Relaxed structures from a DFT study of Cl on P's site in free-standing monolayer phosphorene

They can include metastable forms and reference structures, such as a clean host or a free molecule. Learned potentials proposed many of the starting structures, and made any amorphous part.

A slab (ClP143, charge -1, net moment 1 μB), relaxed in r2SCAN+rVV10:
144
Lattice="19.7268 0 0 0 27.5215 0 0 0 18" pbc="T T F"
P 18.166 2.75 6.936
P 16.329 26.891 6.89
P 14.669 25.456 7.049
P 18.073 25.556 7.044
P 14.863 2.735 7.071
P 13.114 27.023 7.076
P 11.549 2.711 7.164
P 9.889 4.172 7.241
P 13.193 4.188 7.165
P 16.517 4.193 7.191
P 8.25 7.28 7.239
P 11.539 7.279 7.22
P 14.833 7.269 7.227
P 6.599 8.745 7.228
P 9.895 8.75 7.218
P 13.189 8.74 7.222
P 16.475 8.736 7.232
P 1.651 11.873 7.233
P 4.936 11.873 7.225
P 8.226 11.879 7.212
P 11.513 11.882 7.208
P 14.8 11.882 7.212
P 18.09 11.877 7.223
P 0.008 13.345 7.225
P 3.292 13.344 7.227
P 6.577 13.345 7.219
P 16.446 13.348 7.216
P 9.866 13.351 7.212
P 13.155 13.353 7.21
P 1.633 16.488 7.241
P 4.912 16.488 7.242
P 8.19 16.488 7.234
P 11.48 16.484 7.225
P 14.777 16.483 7.22
P 18.073 16.484 7.228
P 13.127 17.949 7.228
P 16.425 17.95 7.229
P 9.833 17.953 7.24
P 19.716 17.955 7.244
P 11.44 21.032 7.234
P 14.758 21.038 7.215
P 18.081 21.085 7.241
P 9.812 22.526 7.247
P 13.092 22.488 7.208
P 16.402 22.513 7.215
P 11.432 25.601 7.184
P 9.822 27.1 7.229
P 19.445 27.281 7.182
P 8.249 2.702 7.313
P 6.591 4.16 7.35
P 1.67 7.241 7.314
P 4.956 7.267 7.266
P 18.115 7.26 7.278
P 0.035 8.72 7.264
P 3.299 8.724 7.269
P 3.272 17.96 7.259
P 6.548 17.962 7.251
P 1.629 21.109 7.287
P 4.862 21.141 7.306
P 8.144 21.089 7.27
P 3.228 22.622 7.325
P 6.519 22.585 7.306
P 19.716 22.571 7.282
P 8.142 25.662 7.294
P 0.137 4.118 7.375
P 4.803 25.806 7.438
P 6.541 27.178 7.407
P 5.002 2.64 7.515
P 3.278 3.994 7.542
P 1.49 25.99 7.568
P 3.214 27.359 7.602
P 1.616 2.553 7.845
P 18.412 1.303 8.64
P 16.502 0.239 8.935
P 14.946 1.8 9.104
P 13.264 0.363 9.159
P 11.639 1.848 9.242
P 14.73 24.811 9.206
P 18.006 24.873 9.205
P 9.979 0.403 9.321
P 16.483 4.934 9.322
P 9.915 4.999 9.339
P 13.192 4.956 9.282
P 11.569 6.449 9.316
P 14.838 6.411 9.316
P 0.014 9.589 9.34
P 3.308 9.59 9.348
P 6.598 9.586 9.321
P 9.886 9.585 9.311
P 13.17 9.582 9.312
P 16.452 9.585 9.319
P 1.659 11.055 9.331
P 4.953 11.055 9.324
P 8.24 11.053 9.31
P 11.527 11.054 9.305
P 14.809 11.054 9.307
P 18.094 11.054 9.319
P 3.283 14.172 9.322
P 6.57 14.169 9.319
P 9.856 14.174 9.312
P 13.144 14.178 9.307
P 16.431 14.178 9.31
P 19.72 14.175 9.318
P 1.638 15.641 9.327
P 4.927 15.639 9.329
P 8.209 15.641 9.323
P 11.497 15.645 9.316
P 14.787 15.647 9.311
P 18.075 15.645 9.317
P 9.822 18.765 9.343
P 13.122 18.766 9.328
P 16.415 18.774 9.323
P 19.699 18.778 9.341
P 11.47 20.229 9.336
P 14.765 20.238 9.318
P 18.055 20.247 9.331
P 9.829 23.348 9.345
P 13.106 23.33 9.295
P 16.391 23.374 9.288
P 11.477 24.81 9.3
P 8.362 1.886 9.418
P 6.631 5.043 9.42
P 19.713 4.987 9.437
P 1.651 6.462 9.431
P 4.989 6.522 9.384
P 8.288 6.49 9.351
P 18.076 6.461 9.382
P 3.259 18.775 9.361
P 6.536 18.781 9.353
P 1.616 20.245 9.366
P 8.183 20.244 9.359
P 4.893 20.253 9.38
P 3.192 23.45 9.429
P 6.523 23.39 9.409
P 19.642 23.41 9.37
P 8.196 24.831 9.386
P 6.737 0.404 9.521
P 3.353 5.064 9.533
P 1.526 24.915 9.538
P 4.878 24.872 9.48
P 5.153 1.917 9.634
P 3.459 0.53 9.743
P 2.056 2.199 10.1
Cl 0.625 1.078 11.11

A slab (ClP143, charge -1, net moment 1 μB), relaxed in r2SCAN+rVV10:
144
Lattice="19.7268 0 0 0 27.5215 0 0 0 18" pbc="T T F"
P 1.643 11.883 7.295
P 4.931 11.886 7.296
P 8.22 11.89 7.299
P 11.507 11.89 7.3
P 14.796 11.886 7.297
P 18.084 11.883 7.296
P 0 13.355 7.301
P 3.286 13.356 7.3
P 6.574 13.359 7.3
P 9.864 13.362 7.301
P 13.153 13.359 7.301
P 16.441 13.356 7.301
P 1.647 7.271 7.41
P 4.944 7.287 7.403
P 8.222 7.29 7.404
P 11.506 7.291 7.404
P 14.784 7.288 7.404
P 18.08 7.271 7.41
P 0 8.742 7.358
P 3.288 8.747 7.357
P 16.439 8.747 7.358
P 6.583 8.766 7.354
P 9.864 8.76 7.359
P 13.144 8.767 7.355
P 1.642 16.495 7.357
P 4.933 16.491 7.355
P 8.223 16.485 7.354
P 11.505 16.485 7.355
P 14.795 16.491 7.356
P 18.085 16.495 7.358
P 0 17.967 7.419
P 3.289 17.963 7.41
P 6.581 17.957 7.404
P 9.864 17.958 7.404
P 13.147 17.957 7.405
P 16.438 17.963 7.411
P 3.31 4.193 7.539
P 16.417 4.195 7.539
P 6.578 4.139 7.58
P 9.864 4.132 7.575
P 13.149 4.139 7.58
P 0 4.164 7.591
P 1.639 21.089 7.593
P 4.951 21.066 7.559
P 8.224 21.098 7.57
P 11.504 21.098 7.57
P 14.778 21.066 7.56
P 18.088 21.09 7.594
P 4.922 2.691 7.668
P 8.218 2.671 7.664
P 11.51 2.671 7.665
P 14.806 2.691 7.669
P 3.306 22.535 7.67
P 16.422 22.536 7.672
P 0 22.565 7.737
P 6.574 22.557 7.65
P 9.864 22.567 7.651
P 13.154 22.557 7.652
P 1.658 2.712 7.754
P 18.068 2.713 7.753
P 8.2 25.648 7.788
P 11.528 25.648 7.789
P 6.536 27.102 7.823
P 9.864 27.105 7.781
P 13.192 27.102 7.823
P 4.869 25.661 7.889
P 14.859 25.661 7.89
P 3.224 27.121 7.991
P 16.503 27.121 7.993
P 1.607 25.628 8.07
P 18.12 25.629 8.07
P 0.001 27.063 8.591
P 0 9.616 9.427
P 3.29 9.62 9.426
P 6.579 9.63 9.424
P 9.863 9.632 9.428
P 13.148 9.63 9.425
P 16.438 9.62 9.427
P 1.644 11.083 9.394
P 4.93 11.089 9.395
P 8.221 11.098 9.399
P 11.506 11.098 9.399
P 14.797 11.09 9.396
P 18.084 11.083 9.395
P 0 14.153 9.401
P 3.288 14.153 9.4
P 6.575 14.154 9.399
P 9.864 14.152 9.401
P 13.152 14.154 9.4
P 16.44 14.153 9.4
P 1.644 15.618 9.425
P 4.931 15.62 9.424
P 8.22 15.619 9.425
P 11.507 15.619 9.425
P 14.796 15.62 9.425
P 18.083 15.619 9.426
P 1.653 6.553 9.537
P 4.938 6.565 9.525
P 8.222 6.554 9.525
P 11.505 6.554 9.526
P 14.789 6.566 9.526
P 18.074 6.554 9.538
P 0 18.683 9.548
P 3.297 18.68 9.537
P 6.587 18.679 9.529
P 9.864 18.689 9.528
P 13.141 18.679 9.53
P 16.431 18.68 9.538
P 0 5.096 9.624
P 3.303 5.089 9.592
P 6.578 5.095 9.61
P 9.864 5.089 9.605
P 13.15 5.095 9.611
P 16.425 5.089 9.592
P 1.651 20.143 9.625
P 4.944 20.142 9.605
P 14.783 20.142 9.606
P 18.077 20.143 9.626
P 8.222 20.154 9.607
P 11.505 20.154 9.608
P 9.863 0.465 9.844
P 8.225 1.941 9.788
P 11.503 1.94 9.789
P 4.933 1.994 9.81
P 14.795 1.994 9.811
P 3.357 23.145 9.82
P 16.372 23.146 9.821
P 6.595 23.268 9.787
P 9.864 23.293 9.779
P 13.133 23.267 9.788
P 8.218 24.758 9.845
P 11.51 24.758 9.846
P 6.558 0.499 9.866
P 13.171 0.499 9.866
P 1.639 2.173 9.867
P 18.091 2.171 9.865
P 0 23.161 9.898
P 4.928 24.702 9.921
P 14.799 24.702 9.923
P 3.219 0.624 9.985
P 16.51 0.625 9.987
P 1.709 24.575 10.035
P 18.02 24.576 10.035
Cl 0.002 27.005 10.705

A slab (ClP143, charge -1, net moment 1 μB), relaxed in HSE06:
144
Lattice="19.7035 0 0 0 27.4992 0 0 0 18" pbc="T T F"
P 18.017 25.483 7.094
P 16.354 26.935 7.101
P 19.508 27.071 7.144
P 16.435 13.333 7.249
P 14.683 25.5 7.192
P 13.101 27.031 7.239
P 14.872 2.639 7.329
P 18.224 2.627 7.335
P 4.954 2.742 7.32
P 8.255 2.697 7.334
P 11.564 2.674 7.32
P 1.721 2.783 7.326
P 9.919 4.145 7.324
P 13.23 4.123 7.335
P 0.049 4.201 7.287
P 6.623 4.174 7.327
P 3.367 4.269 7.276
P 1.686 7.275 7.283
P 4.98 7.29 7.283
P 8.257 7.278 7.288
P 11.543 7.259 7.295
P 14.83 7.252 7.289
P 18.091 7.254 7.304
P 0.028 8.728 7.278
P 3.326 8.749 7.27
P 9.906 8.735 7.281
P 13.187 8.721 7.28
P 16.458 8.732 7.28
P 6.623 8.759 7.276
P 1.657 11.862 7.252
P 4.943 11.863 7.256
P 8.229 11.866 7.259
P 11.511 11.867 7.254
P 14.793 11.865 7.252
P 18.076 11.862 7.251
P 0.014 13.332 7.25
P 3.298 13.331 7.254
P 6.583 13.333 7.257
P 9.868 13.337 7.255
P 13.151 13.337 7.251
P 1.633 16.459 7.262
P 4.912 16.458 7.267
P 8.19 16.458 7.266
P 11.476 16.458 7.259
P 14.766 16.458 7.253
P 18.053 16.459 7.254
P 3.272 17.93 7.273
P 6.549 17.93 7.273
P 9.831 17.926 7.269
P 13.119 17.925 7.261
P 16.408 17.927 7.255
P 19.694 17.928 7.261
P 1.621 21.049 7.285
P 11.434 21.021 7.276
P 14.735 21.016 7.264
P 18.04 21.039 7.263
P 4.872 21.077 7.305
P 8.149 21.053 7.294
P 3.232 22.548 7.305
P 6.517 22.536 7.307
P 9.801 22.505 7.284
P 13.083 22.48 7.261
P 16.377 22.486 7.254
P 19.682 22.511 7.268
P 8.136 25.648 7.312
P 11.425 25.603 7.274
P 4.82 25.702 7.338
P 6.503 27.132 7.331
P 9.805 27.092 7.307
P 1.52 25.739 7.356
P 3.177 27.189 7.368
P 16.556 4.047 7.455
P 18.652 1.173 9.024
P 16.529 0.194 9.172
P 18.005 24.807 9.236
P 13.194 0.319 9.327
P 14.916 1.716 9.342
P 0.027 9.575 9.346
P 3.313 9.579 9.342
P 6.604 9.586 9.348
P 9.888 9.582 9.348
P 13.171 9.577 9.345
P 16.445 9.58 9.347
P 1.667 11.045 9.331
P 4.954 11.049 9.336
P 11.53 11.047 9.332
P 18.088 11.045 9.331
P 8.246 11.054 9.339
P 14.805 11.05 9.333
P 0 14.157 9.327
P 3.284 14.154 9.332
P 6.569 14.155 9.335
P 9.855 14.16 9.332
P 13.139 14.162 9.327
P 16.422 14.16 9.325
P 1.641 15.624 9.334
P 4.924 15.623 9.338
P 8.208 15.625 9.338
P 11.494 15.629 9.333
P 14.78 15.63 9.327
P 18.063 15.628 9.328
P 13.108 18.737 9.342
P 16.399 18.744 9.335
P 19.679 18.747 9.342
P 14.749 20.207 9.343
P 18.037 20.216 9.342
P 13.087 23.303 9.334
P 16.379 23.319 9.324
P 19.643 23.345 9.343
P 14.725 24.774 9.298
P 9.865 0.394 9.388
P 3.147 0.55 9.422
P 6.53 0.452 9.403
P 11.565 1.818 9.38
P 4.883 1.928 9.402
P 8.227 1.88 9.408
P 1.547 2.071 9.384
P 0.062 5 9.378
P 3.346 5.018 9.37
P 6.617 5.018 9.393
P 9.907 4.989 9.389
P 13.204 4.972 9.398
P 11.56 6.444 9.376
P 14.84 6.444 9.375
P 1.693 6.48 9.367
P 4.981 6.497 9.368
P 8.272 6.469 9.371
P 18.116 6.465 9.397
P 3.257 18.745 9.355
P 6.533 18.748 9.353
P 9.817 18.738 9.35
P 1.616 20.215 9.359
P 4.892 20.22 9.37
P 8.176 20.213 9.363
P 11.461 20.204 9.352
P 9.795 23.33 9.36
P 3.206 23.384 9.384
P 6.498 23.365 9.382
P 1.549 24.848 9.409
P 4.856 24.844 9.397
P 8.16 24.811 9.38
P 11.451 24.78 9.35
P 16.483 4.981 9.484
Cl 18.18 2.164 10.906

A slab (ClP143, charge -2), relaxed in r2SCAN+rVV10:
144
Lattice="19.7268 0 0 0 27.5215 0 0 0 18" pbc="T T F"
P 1.642 7.258 7.206
P 4.935 7.283 7.208
P 8.221 7.299 7.205
P 11.504 7.298 7.206
P 14.794 7.28 7.209
P 18.083 7.261 7.205
P 0.001 8.733 7.188
P 3.278 8.74 7.189
P 16.446 8.742 7.188
P 6.573 8.766 7.184
P 9.862 8.774 7.18
P 13.156 8.761 7.185
P 1.64 11.895 7.182
P 4.925 11.897 7.18
P 8.215 11.901 7.182
P 11.511 11.901 7.18
P 14.801 11.897 7.18
P 18.086 11.895 7.181
P 0 13.368 7.21
P 3.281 13.368 7.208
P 6.568 13.37 7.206
P 9.863 13.369 7.205
P 13.158 13.37 7.204
P 16.445 13.368 7.207
P -0.001 4.095 7.324
P 6.585 4.141 7.345
P 9.861 4.138 7.349
P 13.137 4.141 7.345
P 16.419 4.146 7.314
P 3.313 4.161 7.303
P 1.638 16.517 7.31
P 4.922 16.508 7.304
P 8.218 16.488 7.297
P 11.508 16.49 7.297
P 14.803 16.507 7.302
P 18.089 16.517 7.309
P 18.045 2.649 7.392
P 1.687 2.662 7.405
P 4.944 2.676 7.436
P 8.221 2.672 7.435
P 11.5 2.671 7.433
P 14.776 2.675 7.445
P 0 17.992 7.372
P 3.283 17.985 7.364
P 6.578 17.964 7.358
P 9.862 17.958 7.356
P 13.149 17.965 7.355
P 16.443 17.984 7.362
P 4.93 21.079 7.515
P 8.218 21.076 7.523
P 11.504 21.075 7.518
P 14.795 21.08 7.508
P 18.109 21.14 7.549
P 1.62 21.145 7.553
P 6.576 22.542 7.593
P 9.861 22.54 7.586
P 13.146 22.541 7.587
P 3.3 22.57 7.62
P 16.43 22.567 7.603
P 9.855 27.067 7.625
P -0.002 22.646 7.67
P 8.204 25.612 7.68
P 11.51 25.615 7.676
P 14.811 25.599 7.731
P 6.545 27.052 7.673
P 13.168 27.055 7.659
P 4.896 25.606 7.757
P 3.265 27.064 7.81
P 16.429 27.074 7.797
P 1.525 25.79 8.016
P 18.205 25.845 8.024
P 19.691 0.21 8.787
P 1.635 6.477 9.317
P 4.92 6.518 9.319
P 8.218 6.541 9.316
P 11.505 6.542 9.318
P 14.805 6.514 9.32
P 18.093 6.483 9.316
P 0 9.579 9.273
P 3.284 9.584 9.272
P 6.574 9.599 9.268
P 9.863 9.606 9.265
P 13.153 9.598 9.267
P 16.442 9.585 9.271
P 1.64 11.05 9.265
P 18.087 11.05 9.265
P 4.923 11.057 9.263
P 8.216 11.07 9.265
P 11.511 11.068 9.263
P 14.803 11.058 9.263
P -0.001 14.145 9.32
P 3.283 14.143 9.318
P 6.568 14.141 9.315
P 9.864 14.135 9.314
P 13.158 14.141 9.313
P 16.443 14.143 9.317
P 3.29 5.025 9.37
P 16.439 5.029 9.374
P 19.725 5.002 9.38
P 6.58 5.073 9.385
P 9.862 5.08 9.387
P 13.142 5.072 9.385
P 1.642 15.612 9.367
P 4.926 15.611 9.363
P 8.218 15.601 9.357
P 11.509 15.602 9.357
P 14.8 15.61 9.361
P 18.084 15.612 9.366
P 18.107 1.925 9.493
P 1.614 1.976 9.507
P -0.001 18.719 9.501
P 3.281 18.713 9.49
P 6.573 18.684 9.483
P 9.863 18.679 9.483
P 13.154 18.688 9.479
P 16.443 18.712 9.488
P 4.962 2.03 9.59
P 8.226 1.964 9.568
P 11.491 1.959 9.564
P 14.746 2.033 9.599
P 8.22 20.145 9.564
P 11.505 20.146 9.56
P 1.643 20.186 9.585
P 4.938 20.164 9.562
P 14.79 20.166 9.557
P 18.08 20.185 9.582
P 6.571 0.531 9.682
P 9.857 0.494 9.655
P 13.145 0.525 9.677
P 16.392 0.59 9.748
P 16.398 23.205 9.74
P 6.59 23.273 9.721
P 9.863 23.29 9.704
P 13.133 23.273 9.712
P 11.504 24.758 9.748
P 3.304 0.606 9.754
P 3.334 23.185 9.764
P 19.723 23.299 9.82
P 4.934 24.718 9.819
P 14.786 24.723 9.795
P 8.221 24.756 9.752
P 1.722 24.7 9.918
P 18.008 24.714 9.915
Cl 0.003 27.152 10.82

A slab (ClP143), relaxed in HSE06:
144
Lattice="19.7035 0 0 0 27.4992 0 0 0 18" pbc="T T F"
P 1.709 2.868 7.062
P 16.339 26.938 7.067
P 0.038 4.306 7.16
P 3.379 4.304 7.223
P 14.67 25.499 7.221
P 18.009 25.499 7.157
P 19.5 27.091 7.25
P 14.873 2.631 7.324
P 8.25 2.689 7.334
P 11.564 2.664 7.338
P 18.255 2.713 7.255
P 4.947 2.757 7.27
P 9.918 4.137 7.342
P 13.227 4.122 7.345
P 6.63 4.181 7.311
P 1.677 7.31 7.323
P 4.972 7.305 7.322
P 8.253 7.278 7.343
P 18.077 7.291 7.343
P 0.018 8.76 7.334
P 3.324 8.774 7.329
P 6.621 8.763 7.344
P 16.437 8.756 7.348
P 1.65 11.872 7.342
P 4.938 11.869 7.346
P 18.067 11.873 7.348
P 0.005 13.341 7.344
P 3.294 13.339 7.345
P 6.58 13.337 7.349
P 16.422 13.34 7.348
P 1.627 16.46 7.347
P 4.908 16.461 7.349
P 11.469 16.463 7.348
P 14.755 16.462 7.344
P 18.044 16.46 7.343
P 6.544 17.934 7.35
P 9.825 17.933 7.349
P 13.111 17.931 7.343
P 16.399 17.928 7.34
P 19.686 17.928 7.346
P 1.612 21.044 7.34
P 11.428 21.038 7.337
P 14.725 21.028 7.322
P 18.031 21.041 7.326
P 8.146 21.066 7.349
P 3.223 22.544 7.35
P 9.796 22.523 7.335
P 13.077 22.497 7.315
P 16.372 22.492 7.315
P 19.675 22.51 7.335
P 11.42 25.622 7.309
P 4.824 25.681 7.339
P 8.131 25.666 7.338
P 13.102 27.046 7.27
P 6.486 27.139 7.335
P 9.799 27.114 7.333
P 3.177 27.17 7.318
P 16.545 4.053 7.448
P 11.537 7.254 7.36
P 14.827 7.256 7.359
P 9.903 8.735 7.357
P 13.178 8.719 7.363
P 8.224 11.867 7.352
P 11.505 11.866 7.352
P 14.782 11.87 7.353
P 9.862 13.337 7.352
P 13.14 13.34 7.35
P 8.187 16.463 7.351
P 3.266 17.93 7.351
P 4.871 21.081 7.355
P 6.512 22.546 7.352
P 1.505 25.747 7.438
P 18.886 1.148 8.842
P 16.593 0.217 9.107
P 1.458 2.086 9.101
P 3.085 0.576 9.334
P 14.963 1.725 9.34
P 0.055 4.987 9.301
P 3.324 4.996 9.343
P 14.724 24.804 9.339
P 17.995 24.813 9.296
P 13.213 0.33 9.36
P 9.851 0.408 9.417
P 6.48 0.472 9.406
P 11.569 1.83 9.408
P 8.197 1.894 9.417
P 4.834 1.971 9.358
P 13.203 4.937 9.424
P 6.605 4.987 9.394
P 9.898 4.956 9.419
P 8.262 6.439 9.414
P 11.555 6.411 9.429
P 14.84 6.412 9.433
P 1.684 6.467 9.388
P 4.968 6.465 9.391
P 18.121 6.452 9.411
P 0.019 9.576 9.413
P 3.307 9.576 9.413
P 6.596 9.574 9.424
P 9.88 9.567 9.43
P 13.163 9.565 9.433
P 16.438 9.578 9.424
P 1.661 11.045 9.417
P 4.95 11.043 9.422
P 8.239 11.041 9.429
P 11.52 11.035 9.428
P 14.794 11.045 9.43
P 18.08 11.046 9.423
P 3.279 14.163 9.422
P 6.564 14.163 9.425
P 9.847 14.168 9.426
P 13.129 14.171 9.425
P 16.413 14.169 9.422
P 19.697 14.166 9.42
P 1.636 15.633 9.422
P 4.92 15.631 9.424
P 8.202 15.635 9.426
P 11.485 15.64 9.425
P 14.77 15.639 9.421
P 18.055 15.636 9.42
P 3.255 18.758 9.427
P 6.529 18.768 9.424
P 9.81 18.761 9.424
P 13.099 18.76 9.418
P 16.387 18.759 9.413
P 19.672 18.758 9.42
P 1.611 20.225 9.417
P 4.886 20.237 9.426
P 8.17 20.236 9.424
P 11.453 20.229 9.418
P 14.742 20.227 9.406
P 18.03 20.227 9.407
P 13.081 23.335 9.385
P 16.366 23.334 9.38
P 19.632 23.348 9.403
P 3.209 23.388 9.424
P 6.494 23.389 9.421
P 9.787 23.361 9.407
P 8.15 24.843 9.414
P 11.444 24.813 9.39
P 4.846 24.862 9.417
P 16.501 4.958 9.487
P 1.549 24.842 9.478
Cl 18.902 1.112 10.938

A slab (ClP143), relaxed in HSE06:
144
Lattice="19.7035 0 0 0 27.4992 0 0 0 18" pbc="T T F"
P 16.313 26.876 6.816
P 18.051 25.529 6.942
P 18.171 2.754 6.997
P 14.649 25.443 6.959
P 13.101 27.016 7.027
P 14.865 2.744 7.106
P 9.824 17.916 7.15
P 13.115 17.911 7.136
P 16.408 17.912 7.134
P 11.423 21.011 7.111
P 14.739 21.01 7.087
P 18.06 21.055 7.113
P 9.797 22.507 7.131
P 13.077 22.466 7.083
P 16.382 22.485 7.085
P 11.416 25.596 7.109
P 19.411 27.256 7.117
P 11.549 2.718 7.201
P 13.194 4.192 7.225
P 4.933 11.843 7.25
P 8.22 11.847 7.239
P 11.506 11.849 7.235
P 14.789 11.848 7.238
P 18.073 11.844 7.248
P 0.011 13.312 7.222
P 3.29 13.312 7.224
P 6.573 13.313 7.218
P 9.86 13.317 7.212
P 13.146 13.318 7.209
P 16.431 13.315 7.214
P 11.469 16.446 7.159
P 14.763 16.443 7.153
P 18.054 16.445 7.161
P 1.632 16.45 7.174
P 4.906 16.451 7.177
P 8.181 16.451 7.17
P 3.268 17.925 7.167
P 6.541 17.925 7.162
P 19.693 17.918 7.15
P 1.629 21.084 7.162
P 4.855 21.119 7.189
P 8.131 21.07 7.153
P 19.691 22.544 7.152
P 3.223 22.601 7.208
P 6.508 22.568 7.194
P 8.128 25.662 7.228
P 9.81 27.099 7.194
P 9.887 4.174 7.302
P 16.521 4.189 7.264
P 4.958 7.26 7.33
P 8.247 7.265 7.311
P 11.535 7.261 7.295
P 14.825 7.252 7.3
P 0.038 8.71 7.328
P 3.301 8.715 7.329
P 6.6 8.733 7.291
P 9.892 8.731 7.284
P 13.183 8.722 7.289
P 16.462 8.722 7.298
P 1.651 11.841 7.256
P 8.247 2.704 7.358
P 6.588 4.158 7.415
P 1.672 7.233 7.378
P 18.1 7.248 7.352
P 4.787 25.822 7.385
P 6.533 27.181 7.38
P 0.142 4.131 7.465
P 1.493 25.978 7.485
P 4.999 2.64 7.57
P 3.281 4.002 7.605
P 3.198 27.369 7.592
P 1.618 2.564 7.92
P 18.421 1.226 8.623
P 16.489 0.182 8.871
P 13.26 0.322 9.112
P 14.948 1.753 9.094
P 16.371 23.326 9.147
P 14.715 24.767 9.085
P 17.981 24.825 9.078
P 11.641 1.812 9.238
P 11.488 15.65 9.247
P 14.774 15.652 9.243
P 18.057 15.651 9.25
P 3.253 18.765 9.239
P 6.527 18.77 9.232
P 9.812 18.756 9.22
P 13.108 18.755 9.202
P 16.397 18.762 9.198
P 19.676 18.767 9.217
P 1.612 20.234 9.23
P 4.885 20.241 9.247
P 8.173 20.231 9.224
P 11.458 20.218 9.197
P 14.749 20.225 9.177
P 18.034 20.235 9.193
P 9.816 23.31 9.215
P 13.091 23.287 9.157
P 19.616 23.364 9.23
P 11.464 24.769 9.187
P 9.976 0.369 9.285
P 13.189 4.939 9.33
P 9.88 9.585 9.349
P 4.951 11.058 9.341
P 8.237 11.055 9.328
P 11.521 11.054 9.324
P 14.798 11.057 9.328
P 18.078 11.058 9.34
P 3.28 14.177 9.284
P 6.564 14.175 9.28
P 9.848 14.179 9.273
P 13.133 14.183 9.269
P 16.416 14.183 9.273
P 19.699 14.181 9.281
P 1.638 15.647 9.26
P 4.921 15.644 9.262
P 8.202 15.645 9.255
P 3.181 23.411 9.3
P 6.509 23.354 9.283
P 8.184 24.791 9.281
P 8.362 1.853 9.423
P 16.473 4.926 9.382
P 9.911 4.983 9.385
P 11.565 6.433 9.37
P 14.83 6.4 9.371
P 4.991 6.518 9.429
P 8.287 6.478 9.402
P 18.058 6.461 9.444
P 0.02 9.592 9.381
P 3.308 9.592 9.383
P 6.594 9.588 9.355
P 13.162 9.583 9.352
P 16.439 9.587 9.36
P 1.662 11.06 9.35
P 4.865 24.833 9.382
P 1.515 24.869 9.422
P 6.735 0.368 9.493
P 6.627 5.033 9.467
P 19.701 4.998 9.511
P 1.659 6.471 9.481
P 3.354 5.063 9.581
P 3.437 0.503 9.737
P 5.15 1.876 9.654
P 2.093 2.221 10.13
Cl 0.641 1.21 11.184

A slab (ClP143, charge -1, net moment 1 μB), relaxed in HSE06:
144
Lattice="19.7035 0 0 0 27.4992 0 0 0 18" pbc="T T F"
P 16.308 26.858 6.834
P 18.168 2.74 6.971
P 14.645 25.428 6.989
P 18.048 25.517 6.973
P 13.097 26.999 7.035
P 14.859 2.734 7.074
P 14.735 21.009 7.145
P 13.074 22.462 7.138
P 16.379 22.482 7.141
P 11.414 25.581 7.133
P 19.41 27.245 7.129
P 11.546 2.709 7.164
P 13.19 4.184 7.177
P 16.518 4.179 7.217
P 8.248 7.271 7.25
P 11.533 7.267 7.234
P 14.823 7.258 7.244
P 6.603 8.739 7.236
P 9.891 8.737 7.229
P 13.181 8.727 7.235
P 16.461 8.725 7.246
P 1.653 11.855 7.232
P 4.935 11.856 7.223
P 8.221 11.86 7.211
P 11.504 11.862 7.208
P 14.786 11.863 7.213
P 18.073 11.858 7.224
P 0.012 13.325 7.215
P 3.292 13.324 7.216
P 6.575 13.326 7.208
P 9.86 13.331 7.202
P 13.143 13.332 7.201
P 16.43 13.328 7.207
P 1.633 16.461 7.205
P 4.908 16.462 7.207
P 8.182 16.461 7.199
P 11.468 16.456 7.19
P 14.76 16.456 7.185
P 18.053 16.457 7.192
P 3.27 17.933 7.211
P 6.543 17.934 7.204
P 9.824 17.926 7.193
P 13.113 17.921 7.181
P 16.406 17.922 7.18
P 19.693 17.927 7.196
P 11.423 21.008 7.168
P 1.63 21.082 7.219
P 4.858 21.117 7.243
P 8.133 21.067 7.207
P 18.058 21.054 7.172
P 9.798 22.503 7.182
P 19.691 22.54 7.207
P 6.511 22.563 7.243
P 8.129 25.649 7.248
P 9.81 27.083 7.197
P 8.248 2.698 7.317
P 9.887 4.167 7.25
P 1.674 7.237 7.324
P 4.961 7.265 7.272
P 18.1 7.253 7.296
P 0.04 8.714 7.277
P 3.303 8.718 7.276
P 3.225 22.596 7.258
P 0.144 4.119 7.419
P 6.59 4.154 7.362
P 4.792 25.808 7.402
P 6.536 27.169 7.38
P 5.003 2.635 7.527
P 1.494 25.969 7.505
P 3.284 3.996 7.558
P 3.203 27.356 7.589
P 1.624 2.559 7.885
P 18.415 1.233 8.617
P 16.483 0.193 8.882
P 13.255 0.334 9.116
P 14.941 1.765 9.078
P 14.711 24.776 9.129
P 17.98 24.833 9.118
P 11.637 1.825 9.22
P 14.747 20.222 9.24
P 13.088 23.297 9.215
P 16.368 23.336 9.203
P 11.462 24.778 9.23
P 9.974 0.384 9.286
P 13.185 4.945 9.284
P 16.471 4.932 9.332
P 9.91 4.989 9.337
P 11.563 6.438 9.318
P 14.827 6.404 9.32
P 8.287 6.482 9.35
P 0.02 9.584 9.338
P 3.311 9.584 9.342
P 6.596 9.58 9.315
P 9.88 9.578 9.308
P 13.16 9.575 9.31
P 16.438 9.58 9.317
P 1.664 11.05 9.322
P 4.955 11.05 9.313
P 8.237 11.046 9.301
P 11.519 11.046 9.297
P 14.796 11.048 9.3
P 18.078 11.049 9.311
P 3.283 14.165 9.293
P 6.566 14.161 9.289
P 9.848 14.167 9.283
P 13.131 14.171 9.279
P 16.415 14.171 9.281
P 19.699 14.169 9.289
P 1.639 15.633 9.286
P 4.924 15.631 9.288
P 8.202 15.633 9.283
P 11.486 15.637 9.276
P 14.772 15.639 9.271
P 18.057 15.638 9.276
P 3.256 18.761 9.294
P 6.529 18.766 9.288
P 9.811 18.751 9.278
P 13.106 18.752 9.261
P 16.395 18.759 9.256
P 19.676 18.763 9.273
P 1.614 20.23 9.29
P 4.888 20.237 9.307
P 8.174 20.228 9.287
P 11.456 20.214 9.262
P 18.033 20.231 9.254
P 9.814 23.319 9.27
P 3.185 23.422 9.349
P 6.512 23.363 9.335
P 19.616 23.374 9.282
P 8.184 24.801 9.321
P 8.362 1.869 9.401
P 6.629 5.038 9.419
P 1.663 6.473 9.431
P 4.996 6.524 9.379
P 18.058 6.464 9.39
P 4.869 24.843 9.417
P 6.738 0.385 9.491
P -0.001 5.002 9.461
P 3.36 5.07 9.534
P 1.518 24.879 9.456
P 5.156 1.895 9.627
P 3.448 0.521 9.731
P 2.101 2.233 10.105
Cl 0.647 1.217 11.166
